Relaxed structures from a DFT study of an adlayer of NiCp on Ni/Si-terminated NiSi(010) (axes b < a < c)

They can include metastable forms and reference structures, such as a clean host or a free molecule. Learned potentials proposed many of the starting structures, and made any amorphous part.

A slab (C25H25Ni45Si40), relaxed in rev-vdW-DF2 with the first 32 atoms held:
135
Lattice="11.2008 0 0 -5.6004 10.3126 0 0 0 25" pbc="T T F"
Ni 1.742 0.04 6
Ni 7.342 0.04 6
Si -0.473 0.931 6
Si 5.128 0.931 6
Ni 1.058 2.618 6
Ni 6.659 2.618 6
Si 3.273 3.509 6
Si 8.873 3.509 6
Ni 1.742 5.196 6
Ni 7.343 5.196 6
Si -0.473 6.087 6
Si 5.128 6.087 6
Ni 1.058 7.774 6
Ni 6.659 7.774 6
Si -2.328 8.666 6
Si 3.273 8.666 6
Si 2.328 1.647 7.682
Si 7.928 1.647 7.682
Ni -1.058 2.538 7.682
Ni 4.542 2.538 7.682
Si 0.473 4.225 7.682
Si 6.073 4.225 7.682
Ni -1.742 5.117 7.682
Ni 3.858 5.117 7.682
Si -3.273 6.803 7.682
Si 2.328 6.803 7.682
Ni -1.058 7.695 7.682
Ni 4.542 7.695 7.682
Si 0.473 9.382 7.682
Si 6.073 9.382 7.682
Ni -1.742 10.273 7.682
Ni 3.858 10.273 7.682
Si 5.15 0.916 9.338
Ni 1.045 2.64 9.349
Si 3.244 3.525 9.311
Ni 7.347 5.193 9.342
Si -2.364 8.721 9.315
Ni 7.353 0.046 9.351
Ni 1.718 0.074 9.394
Si -0.489 0.956 9.362
Ni 6.676 2.635 9.368
Si 8.876 3.501 9.354
Ni 1.747 5.205 9.367
Si -0.438 6.053 9.352
Si 5.109 6.09 9.354
Ni 1.069 7.78 9.395
Ni 6.633 7.782 9.361
Si 3.271 8.658 9.356
Ni 4.561 2.553 10.898
Ni -1.077 7.702 10.902
Si 2.386 1.738 11.023
Si 6.057 4.288 11.034
Ni -1.716 5.104 11.016
Ni 3.862 5.09 11.026
Si -3.236 6.775 10.956
Si 0.43 9.415 11.023
Si 5.986 9.366 11.023
Ni 3.827 10.287 11.048
Ni 3.898 0.003 11.082
Si 7.872 1.605 11.072
Ni -1.075 2.538 11.071
Si 0.539 4.174 11.088
Si 2.292 6.718 11.095
Ni 4.499 7.657 11.068
Ni 1.727 0.088 12.413
Ni 0.937 7.774 12.517
Ni 6.638 7.755 12.498
Si -2.449 8.653 12.531
Si 3.107 8.675 12.55
Ni 7.203 0.068 12.639
Si -0.396 0.966 12.633
Ni 6.553 2.682 12.555
Si 8.599 3.485 12.56
Ni 7.342 5.337 12.625
Ni 1.787 5.136 12.68
Si 5.074 0.987 12.844
Ni 1.271 2.608 12.777
Si 3.428 3.416 12.759
Si 5.132 6.031 12.759
Si -0.944 6.444 12.925
Ni -0.624 4.2 13.134
Ni -2.726 7.242 14.217
Ni 3.828 5.008 14.29
Ni 4.815 2.628 14.381
C -0.703 1.378 14.505
H 1.667 6.254 14.454
Ni 2.232 8.589 14.526
C 0.765 1.707 14.684
C -1.384 2.701 14.736
H 4.238 7.518 14.806
H 7.913 0.627 14.893
H 1.535 0.96 14.888
C 0.901 3.079 14.943
H 10.104 0.538 15.087
H 8.779 2.763 15.066
C -0.411 3.689 15.058
H 1.813 3.573 15.249
C 2.396 6.214 15.292
H 0.112 9.497 15.404
H 6.872 4.42 15.453
C 3.447 7.243 15.517
H -4.646 9.052 15.548
H -0.609 4.608 15.607
H -2.001 9.619 15.65
C -3.842 8.346 15.748
C 2.223 10.226 15.722
C 6.049 3.795 15.786
C -2.449 8.639 15.794
H 7.017 1.812 16.028
C 6.124 2.416 16.044
C 4.706 4.252 16.048
H 6.243 6.435 16
C 7.196 6.951 15.977
C -1.747 7.414 16.064
C 0.98 9.561 16.059
C -2.721 6.376 16.196
H -0.67 7.31 16.187
C 4.821 1.956 16.426
C 3.959 3.069 16.433
H -2.524 5.337 16.449
H 4.485 5.249 16.452
C 1.964 5.813 16.585
H 4.574 0.945 16.733
H 2.929 3.064 16.774
H 1.109 5.175 16.802
C 3.687 7.272 16.919
C 8.574 0.038 16.955
H 9.551 0.504 17.068
H 4.469 7.852 17.403
C 1.02 9.258 17.424
C 2.77 6.433 17.558
H 0.25 8.732 17.987
C 2.236 9.769 17.97
H 2.69 6.283 18.635
H 2.548 9.671 19.009

A slab (C25H25Ni45Si40), relaxed in rev-vdW-DF2 with the first 32 atoms held:
135
Lattice="11.2008 0 0 -5.6004 10.3126 0 0 0 25" pbc="T T F"
Ni 1.742 0.04 6
Ni 7.342 0.04 6
Si -0.473 0.931 6
Si 5.128 0.931 6
Ni 1.058 2.618 6
Ni 6.659 2.618 6
Si 3.273 3.509 6
Si 8.873 3.509 6
Ni 1.742 5.196 6
Ni 7.343 5.196 6
Si -0.473 6.087 6
Si 5.128 6.087 6
Ni 1.058 7.774 6
Ni 6.659 7.774 6
Si -2.328 8.666 6
Si 3.273 8.666 6
Si 2.328 1.647 7.682
Si 7.928 1.647 7.682
Ni -1.058 2.538 7.682
Ni 4.542 2.538 7.682
Si 0.473 4.225 7.682
Si 6.073 4.225 7.682
Ni -1.742 5.117 7.682
Ni 3.858 5.117 7.682
Si -3.273 6.803 7.682
Si 2.328 6.803 7.682
Ni -1.058 7.695 7.682
Ni 4.542 7.695 7.682
Si 0.473 9.382 7.682
Si 6.073 9.382 7.682
Ni -1.742 10.273 7.682
Ni 3.858 10.273 7.682
Ni 7.361 0.038 9.345
Si 5.162 0.87 9.337
Ni 1.018 2.624 9.329
Si 3.178 3.507 9.251
Ni 7.366 5.225 9.347
Si 5.154 6.149 9.309
Ni 1.737 0.04 9.395
Si -0.489 0.928 9.372
Ni 6.668 2.619 9.351
Si 8.886 3.531 9.367
Ni 1.704 5.225 9.391
Si -0.473 6.111 9.37
Ni 1.062 7.798 9.366
Ni 6.681 7.8 9.363
Si -2.298 8.672 9.406
Si 3.299 8.681 9.383
Ni 4.534 2.535 10.815
Ni 3.828 5.109 10.819
Si 5.971 4.277 10.9
Si 7.911 1.617 11.031
Si 2.38 1.732 10.998
Ni -1.089 2.535 11.07
Si 0.579 4.082 11.108
Ni -1.694 5.136 11.054
Si -3.294 6.806 11.073
Si 2.342 6.85 11.055
Ni -1.038 7.7 11.144
Ni 4.514 7.685 11.118
Si 6.053 9.307 11.056
Si 0.479 9.393 11.066
Ni -1.7 10.284 11.095
Ni 3.872 10.286 11.099
Ni 1.718 0.13 12.401
Ni 6.527 2.719 12.458
Si 8.552 3.558 12.536
Ni 1.952 5.157 12.543
Ni 7.093 5.231 12.547
Ni 7.295 0.117 12.592
Si -0.371 1.003 12.641
Si -0.092 6.133 12.644
Si 5.098 1.047 12.727
Si 3.534 3.406 12.725
Si 4.963 5.981 12.656
Ni 1.194 7.906 12.669
Ni 1.362 2.625 12.824
Ni 6.621 7.75 12.765
Si -2.416 8.8 12.767
Si 3.3 8.753 12.797
Ni -0.644 4.024 13.203
Ni -2.188 6.517 13.188
Ni 3.848 4.97 14.3
Ni 4.846 2.567 14.389
H 7.49 0.979 14.487
C -0.608 1.329 14.533
H 3.647 6.817 14.567
H -0.123 9.469 14.617
C 0.846 1.712 14.72
C -1.336 2.614 14.799
C -4.042 8.583 14.847
C -2.562 8.795 14.791
H 1.646 0.998 14.909
Ni 2.517 8.566 14.924
H 8.804 2.65 15.036
C 0.924 3.076 15.029
C 6.892 7.221 14.976
C -1.988 7.434 15.031
H -4.78 9.37 14.971
H 10.237 0.449 15.083
C -3.042 6.49 15.081
C 7.432 0.134 15.184
C -0.413 3.627 15.156
H 1.155 5.873 15.152
H 5.922 6.793 15.206
H 1.812 3.61 15.345
C 0.721 9.521 15.292
H -2.141 9.664 15.312
H -0.965 7.264 15.36
H -2.964 5.47 15.46
C 3.182 6.743 15.593
H -0.649 4.54 15.706
C 1.926 6.073 15.892
C 5.584 3.951 16.12
H 6.12 4.894 16.088
H 7.231 2.464 16.216
C 6.168 2.673 16.187
C 4.161 3.804 16.19
C 5.12 1.709 16.333
C 3.888 2.397 16.301
C 2.639 10.293 16.362
H 5.245 0.653 16.528
H 2.911 1.955 16.474
H 3.461 4.55 16.548
C 0.885 8.804 16.496
H 9.099 0.577 16.648
C 3.897 6.854 16.852
H 0.245 8.016 16.875
H 4.877 7.305 16.991
C 2.054 9.289 17.15
C 1.881 5.835 17.257
H 1.055 5.373 17.8
C 3.098 6.312 17.844
H 2.444 8.915 18.091
H 3.35 6.258 18.903

A slab (C25H25Ni45Si40), relaxed in rev-vdW-DF2 with the first 32 atoms held:
135
Lattice="11.2008 0 0 -5.6004 10.3126 0 0 0 25" pbc="T T F"
Ni 1.742 0.04 6
Ni 7.342 0.04 6
Si -0.473 0.931 6
Si 5.128 0.931 6
Ni 1.058 2.618 6
Ni 6.659 2.618 6
Si 3.273 3.509 6
Si 8.873 3.509 6
Ni 1.742 5.196 6
Ni 7.343 5.196 6
Si -0.473 6.087 6
Si 5.128 6.087 6
Ni 1.058 7.774 6
Ni 6.659 7.774 6
Si -2.328 8.666 6
Si 3.273 8.666 6
Si 2.328 1.647 7.682
Si 7.928 1.647 7.682
Ni -1.058 2.538 7.682
Ni 4.542 2.538 7.682
Si 0.473 4.225 7.682
Si 6.073 4.225 7.682
Ni -1.742 5.117 7.682
Ni 3.858 5.117 7.682
Si -3.273 6.803 7.682
Si 2.328 6.803 7.682
Ni -1.058 7.695 7.682
Ni 4.542 7.695 7.682
Si 0.473 9.382 7.682
Si 6.073 9.382 7.682
Ni -1.742 10.273 7.682
Ni 3.858 10.273 7.682
Si 5.172 0.893 9.317
Si -0.477 0.951 9.344
Ni 1.031 2.635 9.328
Si 3.202 3.524 9.269
Ni 7.358 5.223 9.347
Si 5.129 6.13 9.331
Ni 1.742 0.038 9.381
Ni 7.352 0.049 9.363
Ni 6.682 2.639 9.35
Si 8.883 3.546 9.373
Ni 1.704 5.212 9.379
Si -0.491 6.07 9.396
Ni 1.046 7.777 9.378
Ni 6.678 7.776 9.39
Si -2.306 8.667 9.373
Si 3.259 8.656 9.356
Ni 4.566 2.556 10.816
Ni 3.824 5.102 10.907
Si 2.417 1.72 10.971
Si 6.006 4.299 10.959
Si 6.001 9.343 11.008
Si 0.457 9.381 11.05
Ni -1.689 10.282 11.043
Ni 3.826 10.305 11.008
Si 7.888 1.662 11.078
Ni -1.11 2.549 11.057
Si 0.589 4.078 11.127
Ni -1.697 5.122 11.145
Si -3.252 6.785 11.1
Si 2.311 6.788 11.068
Ni -1.048 7.662 11.1
Ni 4.476 7.689 11.084
Ni 1.759 0.073 12.35
Si -0.347 0.962 12.524
Ni 6.533 2.731 12.541
Ni 7.25 0.107 12.611
Ni 1.879 5.117 12.624
Ni 7.108 5.279 12.624
Ni 1.122 7.877 12.616
Si -2.411 8.68 12.64
Si 5.108 1.017 12.682
Si 3.516 3.4 12.721
Si 8.566 3.579 12.685
Si 5.003 6.046 12.673
Si -0.228 6.121 12.745
Ni 6.584 7.785 12.652
Si 3.245 8.799 12.696
Ni 1.397 2.537 12.799
Ni -0.547 3.846 13.232
Ni -2.105 5.666 13.852
H 2.717 6.85 14.115
Ni 3.911 4.98 14.287
C -0.568 1.06 14.419
Ni 4.769 2.492 14.386
C 0.908 1.343 14.588
C -3.825 7.72 14.557
C -2.41 8.313 14.55
H 1.655 0.555 14.704
C -1.213 2.344 14.796
Ni 2.562 8.512 14.772
H 10.223 0.142 14.85
H 6.549 8.359 14.921
C 1.073 2.687 14.976
H 8.937 2.424 15.052
C -1.543 7.241 15.142
H -2.314 9.277 15.079
C -0.233 3.288 15.166
C 7.52 6.39 15.153
C 2.857 6.476 15.178
H 1.993 3.149 15.309
H 5.757 0.071 15.405
H 6.67 5.755 15.397
H -0.508 7.428 15.431
H 0.808 5.677 15.539
H 8.095 0.472 15.733
C 5.425 1.051 15.734
H 7.321 2.26 15.731
C -2.371 6.231 15.706
H -0.414 4.168 15.778
H 4.952 7.039 15.822
C 6.255 2.204 15.898
C 1.811 5.825 15.921
C 4.056 6.453 16
C 4.093 1.415 16.105
H 3.23 0.757 16.153
C 5.444 3.277 16.328
C 2.748 9.869 16.262
H -2.073 5.465 16.425
C 4.102 2.789 16.458
H 5.778 4.275 16.585
H 3.268 3.365 16.84
H 0.696 9.028 16.781
H 4.926 10.245 16.814
C 1.765 9.068 16.969
C 3.985 9.747 17.032
C 2.319 5.489 17.172
C 3.679 5.893 17.236
H 1.762 5.021 17.984
H 4.323 5.806 18.11
C 2.389 8.495 18.077
C 3.751 8.929 18.118
H 1.911 7.843 18.805
H 4.484 8.638 18.869

A slab (C25H25Ni45Si40), relaxed in rev-vdW-DF2 with the first 32 atoms held:
135
Lattice="11.2008 0 0 -5.6004 10.3126 0 0 0 25" pbc="T T F"
Ni 1.742 0.04 6
Ni 7.342 0.04 6
Si -0.473 0.931 6
Si 5.128 0.931 6
Ni 1.058 2.618 6
Ni 6.659 2.618 6
Si 3.273 3.509 6
Si 8.873 3.509 6
Ni 1.742 5.196 6
Ni 7.343 5.196 6
Si -0.473 6.087 6
Si 5.128 6.087 6
Ni 1.058 7.774 6
Ni 6.659 7.774 6
Si -2.328 8.666 6
Si 3.273 8.666 6
Si 2.328 1.647 7.682
Si 7.928 1.647 7.682
Ni -1.058 2.538 7.682
Ni 4.542 2.538 7.682
Si 0.473 4.225 7.682
Si 6.073 4.225 7.682
Ni -1.742 5.117 7.682
Ni 3.858 5.117 7.682
Si -3.273 6.803 7.682
Si 2.328 6.803 7.682
Ni -1.058 7.695 7.682
Ni 4.542 7.695 7.682
Si 0.473 9.382 7.682
Si 6.073 9.382 7.682
Ni -1.742 10.273 7.682
Ni 3.858 10.273 7.682
Ni 7.367 0.034 9.341
Si 5.188 0.896 9.306
Ni 1.014 2.623 9.329
Si 3.178 3.513 9.252
Ni 7.37 5.218 9.342
Si 5.149 6.143 9.311
Ni 1.726 0.041 9.417
Si -0.494 0.924 9.372
Ni 6.682 2.634 9.36
Si 8.896 3.529 9.372
Ni 1.704 5.224 9.393
Si -0.479 6.092 9.371
Ni 1.06 7.789 9.365
Ni 6.67 7.798 9.365
Si -2.319 8.665 9.384
Si 3.3 8.67 9.384
Ni 4.538 2.553 10.809
Ni 3.835 5.107 10.839
Si 5.999 4.295 10.93
Ni 3.898 0.009 11.004
Si 7.898 1.592 11.043
Si 2.374 1.754 10.995
Ni -1.086 2.519 11.076
Si 0.569 4.082 11.112
Ni -1.7 5.122 11.087
Si -3.295 6.779 11.055
Si 2.336 6.84 11.061
Ni -1.048 7.678 11.091
Ni 4.516 7.679 11.129
Si 6.05 9.313 11.088
Si 0.464 9.393 11.051
Ni 3.863 10.271 11.099
Ni 1.763 0.136 12.422
Ni 6.515 2.707 12.466
Si 8.55 3.503 12.531
Ni 7.265 0.09 12.609
Si -0.355 0.97 12.634
Ni 1.926 5.159 12.551
Ni 7.16 5.244 12.584
Si -2.429 8.798 12.583
Si 5.061 1.042 12.71
Si 3.515 3.413 12.714
Si 4.998 5.972 12.654
Si -0.137 6.115 12.676
Ni 1.148 7.888 12.656
Ni 1.345 2.622 12.824
Ni 6.624 7.748 12.757
Si 3.268 8.73 12.787
Ni -0.662 4.002 13.218
Ni -2.179 6.725 13.271
Ni 3.849 4.971 14.287
Ni 4.82 2.567 14.378
H 7.335 0.961 14.46
C -0.617 1.258 14.526
H 3.534 6.775 14.533
H -0.273 9.399 14.592
C 0.833 1.652 14.706
C -1.357 2.527 14.807
H 1.634 0.931 14.865
Ni 2.422 8.53 14.891
H 10.238 0.358 15.05
H 8.779 2.553 15.032
C 0.897 3.017 15.024
H 7.759 5.317 15.037
C -3.331 6.402 14.961
H 5.703 6.984 15.027
C 6.733 7.325 14.968
C 7.298 0.091 15.129
C -0.447 3.549 15.166
H 1.052 5.838 15.158
C 0.595 9.465 15.242
H 1.779 3.558 15.341
C -2.199 7.14 15.444
C -4.015 8.546 15.542
C 3.09 6.698 15.569
H -0.699 4.453 15.723
H -1.241 6.707 15.73
H -4.65 9.409 15.732
C -2.651 8.448 15.813
C 1.832 6.038 15.887
C 5.474 3.982 16.128
H 5.949 4.958 16.125
H 7.205 2.585 16.22
C 6.132 2.734 16.186
C 4.064 3.747 16.186
H -2.027 9.235 16.233
C 5.14 1.714 16.327
C 3.869 2.328 16.284
C 2.523 10.246 16.294
H 2.918 1.827 16.441
C 0.783 8.74 16.436
H 5.319 0.668 16.525
H 3.306 4.459 16.494
H 8.983 0.535 16.57
C 3.822 6.805 16.821
H 0.152 7.944 16.811
H 4.811 7.242 16.943
C 1.959 9.227 17.079
C 1.804 5.801 17.251
H 0.982 5.348 17.806
C 3.034 6.27 17.822
H 2.365 8.847 18.011
H 3.301 6.213 18.877
